Relaxed point defects in ZnBaO2 (P3121)

Each is one defect in a periodic cell, named by the atoms that it adds and removes. Nearby atoms may have rearranged, and its site needn't be the most stable one. Unless it was free, the lattice is the bulk crystal's, which may come from another functional.

One O vacancy (Ba18O35Zn18), loosely relaxed in r2SCAN:
71
Lattice="8.8194 5.0919 0 0 10.1837 0 0 0 13.4595" pbc="T T T"
Zn 1.757 2.695 0.22
O 6.679 4.423 0.835
O 3.717 9.561 0.839
O 0.892 4.292 0.945
Ba 1.911 6.88 1.121
Ba 7.692 6.881 1.134
Ba 4.945 11.918 1.145
O 4.576 6.625 1.371
O 7.608 11.693 1.353
Zn 2.244 10.431 2.1
Zn 5.373 5.112 2.246
Zn 8.348 10.163 2.249
O 4.578 3.611 3.107
O 1.696 8.738 3.072
O 7.413 8.721 3.093
Ba 4.745 8.504 3.327
Ba 7.844 13.545 3.336
Ba 1.97 3.43 3.46
O 0.803 5.789 3.641
O 6.725 5.75 3.613
O 3.696 10.932 3.559
Zn 7.575 7.25 4.465
Zn 1.709 7.264 4.476
Zn 4.658 12.311 4.483
O 0.479 2.213 5.342
O 3.427 7.232 5.333
O 6.376 12.371 5.326
Ba 2.021 10.243 5.543
Ba 5.022 5.112 5.609
Ba 7.89 10.19 5.615
O 3.436 2.961 5.884
O 6.375 8.011 5.89
O 0.493 8.074 5.871
Zn 4.649 8.071 6.71
Zn 7.598 13.157 6.73
Zn 1.721 2.992 6.756
O 3.763 9.557 7.522
O 6.693 4.416 7.62
O 0.813 4.456 7.577
Ba 1.934 6.837 7.819
Ba 7.804 6.851 7.851
Ba 4.852 11.979 7.862
O 1.621 1.517 8.128
O 4.579 6.604 8.119
O 7.499 11.672 8.118
Zn 2.46 10.161 8.914
Zn 5.369 5.086 8.997
Zn 8.341 10.17 8.98
O 1.63 8.658 9.786
O 4.535 3.588 9.873
O 7.588 8.628 9.865
Ba 4.925 8.42 10.078
Ba 7.797 13.498 10.097
Ba 1.896 3.278 10.169
O 3.791 10.818 10.306
O 0.849 5.704 10.363
O 6.683 5.729 10.399
Zn 1.744 7.178 11.173
Zn 4.659 12.26 11.235
Zn 7.613 7.166 11.27
O 3.449 7.271 12.043
O 6.39 12.298 12.063
O 0.485 2.061 12.199
Ba 2.076 10.103 12.247
Ba 4.918 5.066 12.347
Ba 7.99 10.164 12.372
O 3.41 2.826 12.649
O 0.506 7.975 12.563
O 6.367 8.056 12.603
Zn 4.64 8.11 13.444
Zn 7.615 13.171 13.426
